Relaxed structures: amorphous Si72H20C8 at 2.381 g/cm³

A learned potential made each cell by melting and quenching, and DFT then relaxed it at 0 K.

A cell of the glass, at a fixed density (C9H24Si85), relaxed in r2SCAN+rVV10:
118
Lattice="12.0671 0 0 0 12.0671 0 0 0 12.0671" pbc="T T T"
Si 3.398 6.672 0.16
Si 11.881 11.313 0.202
Si 2.75 1.721 0.342
Si 10.919 6.009 0.312
Si 6.393 1.886 0.438
Si 0.014 4.082 0.681
Si 4.9 4.966 0.688
Si 0.269 7.795 0.729
Si 8.074 3.953 0.792
Si 10.897 2.12 0.944
C 8.139 5.917 1.124
Si 10.117 8.246 1.318
Si 0.807 0.969 1.361
H 2.516 10.557 1.522
C 9.538 6.397 1.647
Si 5.196 0.123 1.708
Si 3.597 3.381 1.746
Si 10.409 10.448 1.889
Si 6.508 6.11 2.043
Si 1.988 6.808 1.957
Si 5.473 8.284 2.134
Si 8.304 11.338 2.112
Si 1.614 4.533 2.316
Si 9.31 2.843 2.444
Si 2.221 10.138 2.921
Si 6.324 10.367 2.863
H 6.782 3.962 3.069
Si 4.457 1.803 3.153
Si 3.382 8.155 3.263
Si 8.077 1.141 3.375
H 0.145 6.946 3.351
C 6.526 4.935 3.516
Si 9.854 6.335 3.497
Si 12.012 10.035 3.472
Si 0.839 1.528 3.573
H 4.352 5.243 3.68
H 8.67 7.024 4.064
C 11.442 7.158 4.101
Si 0.475 3.756 4.169
Si 10.211 4.122 4.182
C 5.202 4.828 4.238
H 7.335 5.164 4.219
H 4.944 3.797 4.491
Si 11.575 12.035 4.503
C 11.543 8.601 4.603
H 8.701 9.403 4.599
Si 3.232 11.25 4.646
Si 2.86 1.445 4.721
Si 6.145 1.402 4.692
H 11.708 6.491 4.927
H 5.623 7.371 4.969
Si 5.544 11.215 4.952
Si 9.506 0.643 5.084
H 10.627 8.91 5.104
H 5.253 5.372 5.172
Si 4.21 7.594 5.401
H 0.247 8.654 5.382
H 7.611 6.799 5.557
C 8.475 9.393 5.67
H 3.605 6.288 5.776
H 1.368 7.025 5.798
H 7.4 9.222 5.775
Si 2.086 3.343 5.891
Si 9.489 2.793 5.971
H 8.987 8.542 6.128
Si 7.216 2.52 6.424
Si 2.07 10.59 6.508
Si 8.993 10.983 6.541
Si 0.357 0.02 6.595
H 11.772 5.379 6.726
Si 4.37 1.65 6.948
Si 7.656 6.228 6.912
C 1.189 6.973 6.877
H 11.068 7.004 6.894
Si 3.935 3.973 7.223
Si 6.278 4.437 7.227
H 9.042 5.773 7.222
C 11.902 6.363 7.198
H 1.982 6.329 7.272
Si 5.449 10.716 7.27
Si 0.859 2.111 7.447
Si 4.755 8.532 7.448
Si 1.404 8.692 7.667
Si 10.742 2.757 7.869
Si 3.464 11.782 7.92
Si 10.876 11.109 7.974
Si 7.458 11.512 8.156
H 11.81 6.218 8.275
Si 6.344 1.468 8.433
Si 6.675 7.689 8.366
Si 10.027 0.868 9.037
Si 3.172 8.53 9.103
Si 1.91 0.891 9.187
Si 11.915 9.448 9.219
Si 7.833 9.484 9.182
Si 6.947 3.597 9.339
Si 3.29 4.633 9.319
Si 9.915 8.411 9.513
Si 10.738 4.206 9.617
H 0.899 6.573 10.111
Si 2.392 6.563 10.137
Si 2.845 2.63 10.295
Si 9.904 6.229 10.256
Si 11.965 0.795 10.44
Si 5.978 6.881 10.401
Si 5.099 1.652 10.539
Si 5.263 4.689 10.507
Si 0.437 3.134 10.713
Si 8.837 3.445 10.719
Si 3.256 9.855 11.045
Si 9.48 1.276 11.233
Si 0.928 9.507 11.345
Si 6.913 10.04 11.273
Si 7.978 6.636 11.448
Si 8.851 8.803 11.565
Si 4.096 11.952 11.751
Si 4.963 8.491 11.916
Si 7.753 0.007 12.049

A cell of the glass, at a fixed density (C10H24Si86), relaxed in r2SCAN+rVV10:
120
Lattice="12.1308 0 0 0 12.1308 0 0 0 12.1308" pbc="T T T"
Si 6.953 4.93 0.031
C 9.898 7.943 0.052
Si 9.405 2.754 0.174
Si 1.441 3.785 0.303
Si 2.04 11.93 0.298
H 10.033 10.691 0.399
Si 1.272 7.595 0.731
Si 7.652 10.545 0.657
C 6.406 9.141 0.832
Si 5.652 1.751 1.045
C 9.437 10.14 1.145
Si 4.716 9.9 1.174
C 10.03 8.747 1.33
Si 0.325 5.548 1.46
Si 3.565 0.897 1.621
Si 4.014 6.091 1.785
Si 11.879 8.962 1.784
Si 10.983 0.713 1.906
Si 3.174 8.224 1.931
Si 0.502 11.177 1.925
Si 7.006 0.087 2.115
H 9.606 10.674 2.084
Si 10.028 3.649 2.28
Si 7.222 4.618 2.308
Si 6.849 8.33 2.462
Si 2.265 2.381 2.849
Si 12.061 2.547 2.832
Si 9.108 7.946 2.793
Si 4.962 11.446 2.875
Si 5.647 3.035 2.965
Si 5.901 6.315 3.022
Si 3.595 4.23 3.057
Si 9.155 5.6 3.119
Si 9.009 0.452 3.22
Si 0.398 5.839 3.823
Si 0.024 8.16 3.955
Si 9.104 2.513 4.156
Si 5.678 9.387 4.151
Si 1.121 11.628 4.162
Si 3.427 8.624 4.264
Si 10.086 8.914 4.673
Si 2.752 1.132 4.801
Si 2.446 5.091 4.839
Si 5.138 1.928 4.936
Si 11.291 2.593 5.008
Si 9.691 11.234 4.964
Si 1.452 9.54 5.066
Si 4.302 11.322 5.14
Si 5.614 5.944 5.278
Si 8.982 5.383 5.436
Si 11.24 4.92 5.526
Si 11.581 0.339 5.572
Si 3.577 6.85 5.755
H 9.71 8.278 5.948
Si 7.943 3.332 5.996
Si 5.629 3.791 6.191
Si 6.838 9.107 6.15
Si 7.45 6.846 6.339
Si 5.984 0.328 6.358
Si 7.935 11.13 6.511
Si 2.19 3.934 6.855
Si 2.205 1.621 6.997
Si 3.635 10.2 7.122
Si 0.398 5.35 7.357
Si 1.47 9.368 7.373
Si 0.184 0.654 7.714
H 9.976 7.212 7.712
Si 4.04 0.288 7.775
H 10.663 8.828 7.916
H 8.462 11.231 7.906
Si 3.458 6.56 8.058
Si 5.652 9.603 8.082
Si 8.535 2.501 8.151
Si 7.041 5.8 8.393
Si 1.294 7.289 8.424
C 10.154 8.011 8.439
H 8.152 8.845 8.388
Si 5.55 3.924 8.522
Si 10.757 2.049 8.735
Si 5.449 7.424 8.804
Si 3.236 4.282 8.944
Si 0.797 10.944 8.921
Si 11.359 4.283 8.983
Si 8.998 4.653 9.086
C 8.885 8.473 9.105
H 10.842 7.606 9.185
Si 6.577 2.023 9.485
H 3.21 9.125 9.547
H 2.067 11.314 9.608
H 8.419 7.665 9.676
H 9.07 9.282 9.807
H 10.726 10.378 9.909
Si 4.677 0.515 9.964
Si 3.038 2.201 10.166
C 11.767 10.244 10.204
Si 1.192 4.671 10.306
H 11.967 9.176 10.324
H 6.879 10.991 10.405
H 8.632 10.874 10.52
C 3.441 9.106 10.618
Si 0.718 6.88 10.696
H 6.774 8.964 10.839
Si 4.748 7.743 10.9
Si 10.879 1.453 11.018
C 7.739 11.223 11.04
H 10.385 0.064 11.115
H 7.833 0.181 11.098
H 2.499 8.861 11.123
H 11.922 10.728 11.171
Si 9.151 4.87 11.348
H 10.208 8.579 11.347
Si 3.811 10.812 11.349
Si 1.057 1.684 11.441
Si 7.125 2.684 11.651
H 7.011 7.458 11.682
C 6.371 8.349 11.655
Si 4.705 5.572 11.783
Si 10.867 6.335 11.947
Si 3.72 3.469 12.015
H 8.845 7.703 11.994

A cell of the glass, at a fixed density (C9H22Si81), relaxed in r2SCAN+rVV10:
112
Lattice="11.8817 0 0 0 11.8817 0 0 0 11.8817" pbc="T T T"
Si 3.629 10.2 0.026
Si 8.043 2.952 0.145
Si 4.5 4.709 0.293
Si 5.063 7.053 0.269
Si 7.964 0.595 0.491
Si 4.423 2.275 0.519
C 1.813 7.029 0.971
Si 8.346 7.667 0.967
Si 1.857 11.244 0.983
Si 10.102 9.221 1.061
Si 1.26 3.367 1.285
Si 5.512 10.358 1.258
Si 2.57 5.307 1.41
Si 5.906 0.759 1.452
Si 2.571 1.484 1.716
Si 7.98 4.413 1.904
Si 10.37 1.132 1.952
Si 10.194 5.372 1.989
Si 9.072 11.06 2.059
Si 1.162 8.172 2.313
C 1.609 10.021 2.353
C 11.205 8.609 2.472
Si 5.142 7.14 2.633
Si 11.738 3.944 2.981
Si 9.592 3.065 3.061
Si 6.096 4.971 3.168
Si 10.227 7.278 3.324
Si 5.004 9.402 3.289
Si 7.956 7.659 3.412
Si 0.035 10.133 3.429
Si 5.787 1.145 3.739
Si 2.816 4.661 3.675
Si 2.901 10.306 3.702
Si 3.34 0.718 3.817
Si 11.52 0.504 3.912
C 1.648 7.581 4.037
Si 8.28 9.935 4.039
Si 3.378 6.875 4.127
Si 4.702 3.318 4.188
C 1.021 4.513 4.326
Si 6.223 10.819 4.616
Si 7.402 5.768 4.908
Si 0.759 6.246 4.991
C 10.877 6.757 4.99
Si 7.746 1.785 5.131
Si 8.748 3.862 5.085
Si 1.365 9.179 5.096
Si 1.533 1.126 5.237
H 10.223 5.967 5.366
Si 9.78 0.661 5.541
H 10.788 7.618 5.664
Si 1.199 3.377 5.778
H 5.665 8.296 5.752
Si 9.554 10.284 5.971
H 9.875 3.882 6.059
Si 4.502 7.395 6.061
H 2.511 3.788 6.356
H 3.999 11.65 6.501
Si 4.945 3.332 6.596
Si 5.807 5.533 6.66
C 1.443 6.331 6.728
H 9.234 7.335 6.683
Si 5.455 11.335 6.716
Si 11.714 9.747 6.802
H 2.38 5.791 6.88
H 1.616 7.377 6.982
Si 6.489 1.589 7.07
H 8.615 10.047 7.124
H 7.598 7.705 7.204
Si 0.891 11.797 7.199
H 10.445 5.593 7.296
Si 10.889 1.257 7.542
H 0.733 5.965 7.462
H 8.295 6.105 7.539
C 8.511 7.171 7.478
Si 11.669 3.424 7.596
C 10.675 4.939 8.131
Si 3.93 8.149 8.206
Si 8.056 2.802 8.463
Si 5.431 9.939 8.547
Si 3.632 2.968 8.59
H 9.734 4.64 8.6
Si 5.45 6.449 8.792
H 11.249 5.512 8.866
Si 11.38 8.732 8.946
H 1.668 5.067 9.119
Si 9.158 7.825 9.114
Si 1.469 3.593 9.156
Si 1.879 11.076 9.21
Si 6.814 0.938 9.42
Si 9.567 1.202 9.418
H 6.626 7.013 9.515
Si 1.922 8.652 9.463
Si 7.413 9.4 9.717
Si 4.71 4.575 9.883
Si 4.062 11.226 9.903
Si 4.621 1.575 10.17
Si 6.643 3.274 10.213
H 1.24 6.335 10.328
Si 8.602 11.239 10.414
H 7.781 5.399 10.569
Si 10.666 10.05 10.816
Si 8.882 6.352 10.938
Si 0.492 11.565 11.042
Si 0.239 3.365 11.133
Si 10.946 1.451 11.382
H 9.359 3.381 11.44
H 11.803 8.083 11.356
Si 0.505 6.734 11.558
Si 2.967 7.991 11.615
Si 10.736 5.183 11.662
Si 6.638 8.781 11.832

A cell of the glass, at a fixed density (C9H24Si85), relaxed in r2SCAN+rVV10:
118
Lattice="12.0671 0 0 0 12.0671 0 0 0 12.0671" pbc="T T T"
H 7.119 6.949 0.043
Si 7.769 0.914 0.181
Si 9.026 2.847 0.169
H 5.597 3.856 0.356
H 7.373 4.651 0.403
Si 4.344 0.767 0.518
H 9.026 5.181 0.546
Si 9.801 9.498 0.481
Si 9.721 11.787 0.633
Si 0.617 1.642 0.898
C 0.072 5.008 0.856
Si 11.262 6.654 1.016
Si 12.015 9.003 1.135
Si 3.041 7.181 1.241
Si 2.878 11.237 1.448
Si 11.452 3.492 1.837
Si 5.316 4.028 1.806
Si 1.676 5.365 1.819
Si 5.771 9.469 1.758
Si 6.195 1.285 1.908
C 9.63 2.909 1.913
Si 3.08 3.501 1.904
Si 4.902 6.241 2.349
Si 3.542 9.21 2.357
Si 9.946 1.129 2.498
Si 8.88 8.693 2.475
Si 1.23 0.204 2.635
C 6.471 2.926 2.805
Si 10.103 6.825 2.958
Si 6.7 7.741 3.034
Si 6.424 11.326 2.955
Si 8.276 3.537 3.06
Si 12.054 10.287 3.111
Si 8.092 5.811 3.43
Si 2.194 2.095 3.517
Si 8.446 12.035 3.768
Si 9.852 10.21 3.893
Si 0.372 3.394 3.955
Si 1.318 5.53 4.156
Si 3.659 6.195 4.285
Si 11.011 1.682 4.472
Si 5.738 2.897 4.544
Si 3.148 8.497 4.587
Si 11.405 6.496 4.785
Si 1.041 9.327 4.906
Si 3.798 1.782 5.058
Si 9.244 2.995 5.107
Si 5.849 10.897 5.128
Si 6.263 8.594 5.226
Si 4.778 4.726 5.745
Si 3.758 11.708 5.742
Si 8.239 5.965 5.76
Si 7.668 0.217 5.944
Si 10.231 4.896 5.931
Si 9.844 9.452 6.096
Si 1.518 11.207 6.149
Si 11.653 0.436 6.209
Si 7.29 2.504 6.227
Si 11.719 8.168 6.311
Si 1.757 5.017 6.403
Si 8.077 8.102 6.525
Si 4.371 8.23 6.553
Si 3.211 3.263 6.723
Si 6.712 4.712 6.943
Si 9.602 11.519 7.057
Si 11.841 4.492 7.479
Si 2.877 6.709 7.592
H 5.914 0.659 7.748
Si 11.952 2.171 7.706
Si 4.692 11.871 7.813
H 7.825 8.081 7.983
Si 1.109 8.191 8.104
Si 5.088 9.634 8.267
Si 1.196 10.505 8.316
Si 2.022 2.356 8.523
H 9.141 3.033 8.468
H 6.55 9.456 8.46
C 7.122 5.354 8.585
H 7.624 6.321 8.602
Si 10.007 1.897 8.922
H 5.893 3.101 9.038
Si 9.033 11.865 9.247
H 10.18 6.268 9.256
Si 3.374 0.78 9.391
H 9.653 8.4 9.436
Si 11.226 11.074 9.427
Si 11.539 5.711 9.452
C 7.344 4.558 9.64
H 6.029 0.197 9.674
H 7.356 2.397 9.746
H 4.882 5.412 9.676
Si 3.432 5.682 9.667
C 6.663 3.246 9.8
H 4.322 1.723 10.038
H 9.331 4.667 10.15
Si 0.498 7.642 10.244
Si 2.516 10.865 10.174
Si 2.21 3.807 10.306
Si 4.106 9.22 10.321
Si 10.62 9.033 10.387
H 8.465 6.115 10.517
H 6.436 7.047 10.459
C 8.39 5.027 10.588
H 6.176 3.184 10.781
Si 10.905 2.445 10.961
Si 2.758 7.436 11.002
H 7.222 9.12 10.971
Si 6.037 12.023 11.13
Si 0.125 4.334 11.155
Si 11.584 0.199 11.424
H 5.991 5.693 11.509
C 6.245 6.748 11.487
Si 6.014 9.771 11.541
H 5.396 7.301 11.877
C 8.356 4.555 12.009
H 10.265 6.782 11.977
Si 1.192 10.629 12.013
Si 2.677 2.344 12.053

A cell of the glass, at a fixed density (C10H24Si86), relaxed in r2SCAN+rVV10:
120
Lattice="12.1308 0 0 0 12.1308 0 0 0 12.1308" pbc="T T T"
Si 1.347 1.84 0.132
Si 3.081 5.989 0.146
H 3.24 11.409 0.138
Si 8.369 8.664 0.287
C 5.125 10.379 0.293
Si 4.928 4.414 0.393
Si 0.06 3.668 0.68
C 3.605 7.669 0.838
C 4.082 11.41 0.845
Si 12.112 7.595 0.972
C 4.402 0.782 1.187
Si 7.818 6.704 1.333
Si 10.355 9.173 1.309
Si 11.453 11.174 1.25
Si 6.579 9.81 1.355
H 4.412 7.495 1.565
Si 8.724 3.263 1.837
Si 1.599 5.023 1.803
H 3.676 10.985 1.768
Si 2.784 1.496 1.916
Si 2.118 8.178 1.923
Si 7.598 11.789 1.913
Si 1.254 10.326 2.313
Si 10.889 2.67 2.37
Si 5.716 0.824 2.532
Si 9.24 5.424 2.606
Si 6.467 7.934 2.693
Si 5.071 4.469 2.761
Si 11.621 5.977 2.77
Si 6.727 2.85 3.016
Si 2.96 3.512 3.03
Si 11.325 0.565 3.101
Si 1.522 0.243 3.376
H 4.353 9.596 3.357
Si 10.017 9.73 3.548
Si 5.013 6.562 3.821
Si 2.697 7.07 4.029
H 2.878 10.347 4.007
Si 8.541 11.388 3.992
Si 11.673 3.945 4.12
Si 0.079 9.694 4.223
C 3.941 10.2 4.171
Si 4.971 11.741 4.432
Si 11.758 7.443 4.675
H 2.048 0.203 4.771
Si 9.573 1.137 4.759
Si 7.26 8.227 4.807
Si 1.635 3.4 4.928
Si 8.487 5.036 4.867
Si 7.812 2.756 5.045
H 2.484 8.215 4.963
H 4.043 9.628 5.093
Si 9.575 8.191 5.181
Si 6.797 10.504 5.279
Si 2.395 5.404 5.739
Si 6.569 6.118 5.793
Si 10.604 4.881 5.921
Si 4.201 1.022 6.132
H 4.046 7.901 6.061
H 2.242 10.38 6.284
Si 0.758 10.507 6.275
Si 5.987 2.499 6.615
Si 4.81 4.63 6.589
Si 0.265 6.255 6.567
Si 2.038 1.97 6.746
Si 10.332 1.166 6.918
C 4.222 8.024 7.129
H 4.908 8.863 7.25
Si 9.517 9.344 7.204
Si 0.325 0.389 7.356
H 2.102 7.695 7.416
H 4.757 7.135 7.47
Si 7.353 10.305 7.499
Si 10.3 3.399 7.588
H 2.643 9.29 7.843
C 2.926 8.236 7.889
H 2.171 5.725 8.02
Si 7.495 6.196 8.028
Si 11.766 9.496 8.026
H 7.271 11.728 7.977
Si 4.068 11.912 8.027
H 4.886 10.681 8.151
H 2.681 11.514 8.372
Si 9.401 7.419 8.547
Si 8.347 4.113 8.633
Si 11.724 7.268 8.648
Si 7.136 2.125 8.705
Si 9.024 0.72 8.763
Si 1.84 2.942 8.926
Si 4.798 4.797 8.923
H 4.532 0.812 8.99
Si 2.589 5.092 9.29
Si 11.704 3.265 9.402
H 5.209 3.502 9.54
Si 6.345 9.339 9.48
Si 11.828 11.327 9.466
Si 3.122 7.946 9.713
Si 5.989 6.552 9.852
C 5 8.118 10.123
Si 8.542 8.833 10.142
Si 9.472 11.029 10.094
H 2.796 10.331 10.213
H 2.775 0.256 10.383
Si 10.388 1.687 10.521
H 5.18 12.114 10.454
Si 2.893 1.721 10.58
C 2.309 6.403 10.591
Si 8.967 4.987 10.707
Si 0.442 6.769 10.842
C 2.671 9.401 10.778
Si 6.904 1.832 11.01
Si 11.303 4.87 11.028
Si 6.09 11.069 10.972
H 1.721 9.421 11.317
Si 11.975 0.267 11.512
Si 8.782 2.924 11.697
Si 6.883 5.542 11.723
Si 4.209 8.92 11.728
Si 8.071 12.033 11.747
Si 4.78 2.075 11.926

A cell of the glass, at a fixed density (C9H22Si81), relaxed in r2SCAN+rVV10:
112
Lattice="11.8817 0 0 0 11.8817 0 0 0 11.8817" pbc="T T T"
Si 5.625 4.47 0.074
Si 4.483 2.442 0.156
C 10.891 2.85 0.285
Si 11.103 5.831 0.323
Si 4.039 6.055 0.412
Si 1.986 0.195 0.482
Si 5.418 9.86 0.686
Si 9.473 8.69 0.771
Si 2.287 2.531 0.854
Si 7.736 4.808 1.026
Si 5.638 7.62 1.049
Si 11.674 0.119 1.245
Si 7.477 0.675 1.177
Si 7.637 10.232 1.187
Si 7.882 7.113 1.565
Si 5.28 1.087 1.823
Si 3.725 11.224 1.82
Si 2.817 9.045 1.995
Si 10.787 10.052 2.132
Si 10.615 2.755 2.191
Si 2.624 5.789 2.234
Si 10.7 6.243 2.55
Si 8.606 1.851 2.742
Si 7.239 3.694 2.929
Si 4.235 7.378 2.871
Si 0.83 9.257 3.105
Si 2.258 2.017 3.162
Si 0.868 6.938 3.232
Si 0.082 1.254 3.293
Si 7.777 8.899 3.255
Si 5.161 2.818 3.38
Si 3.302 4.206 3.72
Si 10.441 4.341 3.857
Si 9.111 7.044 4.03
Si 9.501 10.277 4.018
Si 3.284 0.037 4.134
Si 8.247 4.948 4.505
Si 8.901 0.535 4.591
Si 5.356 11.034 4.818
Si 1.691 10.328 4.924
Si 4.727 7.58 5.091
Si 6.464 9.053 5.097
Si 1.97 2.909 5.432
Si 11.005 1.012 5.46
Si 0.135 4.304 5.549
Si 1.116 6.497 5.487
Si 5.539 2.36 5.592
Si 6.944 0.594 5.749
Si 2.605 8.35 5.752
Si 2.986 4.957 5.928
Si 10.634 7.189 5.885
Si 10.157 9.482 6.107
Si 6.862 4.195 6.171
Si 3.556 1.246 6.355
Si 5.127 5.729 6.396
Si 0.085 10.947 6.525
Si 10.743 2.908 6.84
Si 7.92 9.423 6.959
Si 4.453 11.023 6.994
Si 8.677 3.821 7.539
H 3.085 1.864 7.647
H 5.526 2.828 7.604
Si 9.475 6.037 7.642
Si 3.081 9.309 7.746
Si 6.667 11.255 7.677
H 1.725 7.04 7.889
H 0.334 5.98 7.972
H 9.421 1.078 8.125
H 3.499 4.004 8.208
Si 7.816 7.537 8.261
H 10.841 0.114 8.397
Si 5.717 6.664 8.414
H 10.576 8.256 8.398
H 0.443 1.896 8.505
C 11.272 2.21 8.498
C 0.984 6.619 8.579
Si 1.104 10.174 8.599
C 10.345 1.031 8.729
Si 4.731 3.373 8.741
H 10.293 5.964 8.896
H 2.61 5.341 8.972
Si 11.861 8.146 9.142
H 9.455 10.486 9.222
H 11.147 2.957 9.279
Si 4.263 8.163 9.355
H 1.465 3.602 9.521
H 2.934 0.994 9.65
H 0.004 4.559 9.586
C 1.774 5.736 9.57
Si 6.088 0.083 9.744
Si 8.11 3.561 9.807
Si 6.143 4.83 9.767
Si 4.297 1.521 9.934
C 1.003 4.459 10.027
C 8.073 7.862 10.08
H 9.096 8.196 10.235
C 9.741 10.69 10.262
Si 4.67 10.187 10.431
H 10.735 10.265 10.426
Si 9.782 0.644 10.467
H 7.378 8.614 10.466
Si 2.765 6.934 10.645
H 7.93 6.927 10.635
Si 2.296 10.659 10.575
Si 7.66 1.423 10.851
H 9.022 10.185 10.899
H 0.037 1.305 11.079
Si 11.403 7.988 11.426
Si 9.565 4.151 11.567
C 11.019 1.343 11.724
Si 1.743 8.69 11.801
Si 0.592 3.963 11.854
